Relaxed crystal structures

Sc3WN5 (I-4m2), relaxed in r2SCAN:
{"group": "I-4m2", "cell": {"a": 3.153, "c": 22.693}, "sites": [["Sc", "2a", 0, 0, 0], ["Sc", "4e", 0, 0, 0.4001], ["W", "2c", 0, 0.5, 0.25], ["N", "2b", 0, 0, 0.5], ["N", "4e", 0, 0, 0.0969], ["N", "4e", 0, 0, 0.2945]]}

Sc3WN5 (C2/c), relaxed in r2SCAN:
{"group": "C2/c", "cell": {"a": 5.474, "b": 15.062, "c": 5.524, "beta": 111.89}, "sites": [["Sc", "4e", 0, 0.2512, 0.25], ["Sc", "4e", 0, 0.4563, 0.25], ["Sc", "4e", 0, 0.0526, 0.25], ["W", "4e", 0, 0.8434, 0.25], ["N", "4c", 0.25, 0.25, 0], ["N", "8f", 0.2812, 0.3478, 0.4661], ["N", "8f", 0.2652, 0.449, 0.0241]]}

Sc3WN5 (C2/m), relaxed in r2SCAN:
{"group": "C2/m", "cell": {"a": 5.359, "b": 15.866, "c": 5.405, "beta": 107.76}, "sites": [["Sc", "2a", 0, 0, 0], ["Sc", "2d", 0.5, 0, 0.5], ["Sc", "4h", 0, 0.1048, 0.5], ["Sc", "4g", 0, 0.2, 0], ["W", "4g", 0.5, 0.109, 0], ["N", "4i", 0.2555, 0, 0.7499], ["N", "8j", 0.2525, 0.0961, 0.2294], ["N", "8j", 0.2691, 0.186, 0.7898]]}

Sc3WN5 (P-1), relaxed in r2SCAN:
{"group": "P-1", "cell": {"a": 5.482, "b": 6.285, "c": 6.981, "alpha": 103.8, "beta": 83.79, "gamma": 72.06}, "sites": [["Sc", "1a", 0, 0, 0], ["Sc", "1c", 0, 0.5, 0], ["Sc", "2i", 0.5985, 0.2972, 0.7877], ["Sc", "2i", 0.8204, 0.3886, 0.4021], ["W", "2i", 0.4118, 0.1812, 0.2315], ["N", "2i", 0.1475, 0.0607, 0.2799], ["N", "2i", 0.3178, 0.1352, 0.9071], ["N", "2i", 0.5067, 0.2645, 0.4796], ["N", "2i", 0.7091, 0.3513, 0.0999], ["N", "2i", 0.8583, 0.4895, 0.7131]]}

Sc3WN5 (R-3m), relaxed in r2SCAN:
{"group": "R-3m", "cell": {"a": 6.276, "c": 76.193}, "sites": [["Sc", "3a", 0, 0, 0], ["Sc", "18h", 0.5033, 0.4967, 0.6994], ["Sc", "18h", 0.5, 0.5, 0.4001], ["Sc", "18h", 0.4969, 0.5031, 0.1008], ["Sc", "6c", 0, 0, 0.8001], ["Sc", "9d", 0.5, 0, 0.5], ["W", "6c", 0, 0, 0.3244], ["W", "6c", 0, 0, 0.4001], ["W", "6c", 0, 0, 0.1249], ["W", "6c", 0, 0, 0.4756], ["N", "6c", 0, 0, 0.349], ["N", "6c", 0, 0, 0.0497], ["N", "6c", 0, 0, 0.7506], ["N", "6c", 0, 0, 0.4511], ["N", "6c", 0, 0, 0.1497], ["N", "18h", 0.4978, 0.5022, 0.3501], ["N", "18h", 0.4855, 0.5145, 0.0513], ["N", "18h", 0.5146, 0.4854, 0.7489], ["N", "18h", 0.5029, 0.4971, 0.4501], ["N", "18h", 0.4986, 0.5014, 0.15]]}

Sc2WN4 (Pnma), relaxed in r2SCAN:
{"group": "Pnma", "cell": {"a": 10.824, "b": 6.424, "c": 5.255}, "sites": [["Sc", "4a", 0, 0, 0], ["Sc", "4c", 0.2741, 0.25, 0.9872], ["W", "4c", 0.0959, 0.25, 0.4329], ["N", "4c", 0.0917, 0.25, 0.7909], ["N", "4c", 0.4429, 0.25, 0.2272], ["N", "8d", 0.1662, 0.0255, 0.2656]]}

Sc3WN5 (P21/m), relaxed in r2SCAN:
{"group": "P2_1/m", "cell": {"a": 10.866, "b": 6.347, "c": 14.082, "beta": 112.87}, "sites": [["Sc", "2a", 0, 0, 0], ["Sc", "2e", 0.2652, 0.25, 0.9868], ["Sc", "4f", 0.5973, -0.0001, 0.204], ["Sc", "2e", 0.8721, 0.25, 0.1928], ["Sc", "2e", 0.3308, 0.75, 0.1915], ["Sc", "2e", 0.6174, 0.25, 0.4015], ["Sc", "2e", 0.1238, 0.25, 0.4013], ["Sc", "4f", 0.3653, -0.0044, 0.3989], ["Sc", "4f", 0.8734, 0.0002, 0.4013], ["W", "2e", 0.6028, 0.25, 0.0268], ["W", "2e", 0.1849, 0.25, 0.1701], ["W", "2e", 0.038, 0.75, 0.2489], ["W", "2e", 0.6203, 0.75, 0.397], ["N", "2e", 0.4829, 0.25, 0.0905], ["N", "2e", 0.9995, 0.25, 0.1053], ["N", "4f", 0.2182, 0.0254, 0.0998], ["N", "4f", 0.7103, 0.0277, 0.0956], ["N", "2e", 0.9644, 0.75, 0.1035], ["N", "2e", 0.4699, 0.75, 0.1181], ["N", "2e", 0.2479, 0.25, 0.3136], ["N", "2e", 0.2263, 0.75, 0.2971], ["N", "4f", 0.983, 0.9954, 0.2965], ["N", "2e", 0.7337, 0.25, 0.3034], ["N", "2e", 0.7194, 0.75, 0.309], ["N", "4f", 0.4921, 0.9764, 0.3101], ["N", "2e", 0.5027, 0.25, 0.5014], ["N", "2e", 0.0071, 0.25, 0.4897], ["N", "4f", 0.733, 0.9738, 0.4901]]}

Sc3WN5 (P-1), relaxed in r2SCAN:
{"group": "P-1", "cell": {"a": 10.835, "b": 6.347, "c": 13.347, "alpha": 97.06, "beta": 78.26, "gamma": 90.27}, "sites": [["Sc", "1a", 0, 0, 0], ["Sc", "1c", 0, 0.5, 0], ["Sc", "2i", 0.2759, 0.2451, 0.9877], ["Sc", "2i", 0.4494, 0.0501, 0.204], ["Sc", "2i", 0.4426, 0.5589, 0.2076], ["Sc", "2i", 0.7262, 0.3038, 0.1926], ["Sc", "2i", 0.1853, 0.7928, 0.1904], ["Sc", "2i", 0.3099, 0.36, 0.4026], ["Sc", "2i", 0.819, 0.3604, 0.4019], ["Sc", "2i", 0.0619, 0.1065, 0.4044], ["Sc", "2i", 0.0623, 0.6024, 0.3974], ["Sc", "2i", 0.5724, 0.0948, 0.3954], ["Sc", "2i", 0.569, 0.6064, 0.3972], ["W", "2i", 0.5817, 0.2585, 0.0265], ["W", "2i", 0.0554, 0.2911, 0.1702], ["W", "2i", 0.8507, 0.8153, 0.2483], ["W", "2i", 0.306, 0.8751, 0.4042], ["N", "2i", 0.4142, 0.2725, 0.0914], ["N", "2i", 0.9198, 0.2759, 0.1043], ["N", "2i", 0.1429, 0.0497, 0.1007], ["N", "2i", 0.1428, 0.4998, 0.1011], ["N", "2i", 0.6379, 0.0541, 0.0956], ["N", "2i", 0.6397, 0.4983, 0.094], ["N", "2i", 0.8861, 0.7755, 0.1026], ["N", "2i", 0.3811, 0.783, 0.1189], ["N", "2i", 0.0076, 0.3242, 0.3134], ["N", "2i", 0.0026, 0.8293, 0.2946], ["N", "2i", 0.7615, 0.0739, 0.2949], ["N", "2i", 0.7594, 0.5806, 0.2981], ["N", "2i", 0.509, 0.3307, 0.302], ["N", "2i", 0.4885, 0.8289, 0.3116], ["N", "2i", 0.2595, 0.0572, 0.3156], ["N", "2i", 0.2619, 0.605, 0.3115], ["N", "2i", 0.1315, 0.8672, 0.4903], ["N", "2i", 0.3787, 0.1023, 0.4903], ["N", "2i", 0.3717, 0.6257, 0.5037], ["N", "2i", 0.1223, 0.3896, 0.4924]]}

Sc3WN5 (Pnma), relaxed in r2SCAN:
{"group": "Pnma", "cell": {"a": 5.732, "b": 5.872, "c": 12.78}, "sites": [["Sc", "4c", 0.0874, 0.25, 0.465], ["Sc", "8d", 0.2926, -0.0036, 0.2083], ["W", "4c", 0.1052, 0.25, 0.9468], ["N", "4c", 1.0708, 0.25, 0.291], ["N", "8d", 0.1984, -0.0036, 1.0412], ["N", "4c", 0.4027, 0.25, 0.8939], ["N", "4c", -0.0049, 0.25, 0.799]]}

Sc3WN5 (R-3m), relaxed in r2SCAN:
{"group": "R-3m", "cell": {"a": 6.335, "c": 78.608}, "sites": [["Sc", "3a", 0, 0, 0], ["Sc", "18h", 0.5028, 0.4972, 0.0337], ["Sc", "18h", 0.5, 0.5, 0.7331], ["Sc", "18h", 0.4974, 0.5026, 0.4326], ["Sc", "6c", 0, 0, 0.4659], ["Sc", "9d", 0.5, 0, 0.5], ["W", "6c", 0, 0, 0.6623], ["W", "6c", 0, 0, 0.7331], ["W", "6c", 0, 0, 0.8038], ["W", "6c", 0, 0, 0.1286], ["N", "6c", 0, 0, 0.6864], ["N", "6c", 0, 0, 0.3836], ["N", "6c", 0, 0, 0.0826], ["N", "6c", 0, 0, 0.7798], ["N", "6c", 0, 0, 0.1526], ["N", "18h", 0.5169, 0.4831, 0.682], ["N", "18h", 0.4853, 0.5147, 0.3848], ["N", "18h", 0.5147, 0.4853, 0.0814], ["N", "18h", 0.4832, 0.5168, 0.7842], ["N", "18h", 0.5168, 0.4832, 0.1482]]}

Sc3WN5 (P1), relaxed in r2SCAN:
{"group": "P1", "cell": {"a": 5.554, "b": 5.518, "c": 4.211, "alpha": 67.69, "beta": 67.83, "gamma": 82.85}, "sites": [["W", "1a", 0.375, 0.188, 0.265], ["Sc", "1a", 0.6412, 0.8332, 0.7894], ["Sc", "1a", 0.836, 0.4217, 0.395], ["Sc", "1a", 0.22, 0.6134, 0.6074], ["N", "1a", 0.0538, 0.0382, 0.4874], ["N", "1a", 0.4513, 0.2258, 0.6739], ["N", "1a", 0.574, 0.8545, 0.309], ["N", "1a", 0.8304, 0.4832, 0.8653], ["N", "1a", 0.2538, 0.5529, 0.118]]}

Sc3WN5 (P-1), relaxed in r2SCAN:
{"group": "P-1", "cell": {"a": 6.324, "b": 9.262, "c": 8.3, "alpha": 71.6, "beta": 78.45, "gamma": 69.91}, "sites": [["W", "2i", 0.1816, 0.1306, -0.0001], ["W", "2i", 0.7315, 0.4029, 0.3875], ["Sc", "2i", 0.6035, 0.1951, 0.2019], ["Sc", "2i", 0.6446, 0.2918, 0.805], ["Sc", "2i", 0.946, 0.9052, 0.4001], ["Sc", "2i", 0.4523, 0.9048, 0.3876], ["Sc", "2i", 0.2366, 0.4987, 0.0066], ["Sc", "2i", 0.2107, 0.3923, 0.4068], ["N", "2i", 0.217, 0.9573, 0.1941], ["N", "2i", 0.735, 0.9449, 0.1944], ["N", "2i", 0.8751, 0.2534, -0.0044], ["N", "2i", 0.372, 0.2489, 0.0023], ["N", "2i", 0.8053, 0.1598, 0.4122], ["N", "2i", 0.3403, 0.1491, 0.4171], ["N", "2i", 0.9512, 0.4488, 0.2118], ["N", "2i", 0.4799, 0.4503, 0.1993], ["N", "2i", 0.9012, 0.3549, 0.5727], ["N", "2i", 0.4351, 0.3677, 0.5906]]}

Sc3WN5 (C2/m), relaxed in r2SCAN:
{"group": "C2/m", "cell": {"a": 11.118, "b": 6.431, "c": 12.45, "beta": 98.41}, "sites": [["Sc", "4i", 0.1006, 0, 0.1079], ["Sc", "4i", 0.1942, 0, 0.6759], ["Sc", "8j", 0.054, 0.2489, 0.3241], ["Sc", "8j", 0.1468, 0.25, 0.8932], ["W", "4i", 0.3232, 0, 0.4388], ["W", "4i", 0.3952, 0, 0.885], ["N", "4g", 0, 0.2554, 0], ["N", "4i", 0.0481, 0, 0.796], ["N", "4i", 0.1594, 0, 0.3897], ["N", "4i", 0.2539, 0, 0.0022], ["N", "4i", 0.3487, 0, 0.5947], ["N", "4i", 0.4677, 0, 0.189], ["N", "8j", 0.107, 0.2667, 0.6102], ["N", "8j", 0.1897, 0.2777, 0.1891]]}
